Relaxed point defects in Rh6GeAs3 (P-6m2)

Each is one defect in a periodic cell, named by the atoms that it adds and removes. Nearby atoms may have rearranged, and its site needn't be the most stable one. Unless it was free, the lattice is the bulk crystal's, which may come from another functional.

One interstitial He atom (As6Ge2HeRh12), relaxed in r2SCAN with the lattice free:
21
Lattice="0 0 7.2508 3.6134 6.2585 0 -7.2267 0 0" pbc="T T T"
As -5.18 1.193 1.814
As -1.944 1.193 1.814
Rh 0.051 2.513 1.82
As -3.562 3.996 1.814
Rh -1.421 5.064 1.82
Rh 1.524 5.064 1.82
Rh -3.562 0.506 3.621
Rh -4.967 2.938 3.621
Rh -2.158 2.938 3.621
Ge 0.051 4.214 3.621
As -5.18 1.193 5.428
As -1.944 1.193 5.428
Rh 0.051 2.513 5.421
As -3.562 3.996 5.428
Rh -1.421 5.064 5.421
Rh 1.524 5.064 5.421
He -7.176 0.041 7.246
Rh -3.562 0.5 7.246
Rh -4.972 2.941 7.246
Rh -2.153 2.941 7.246
Ge 0.051 4.214 7.246
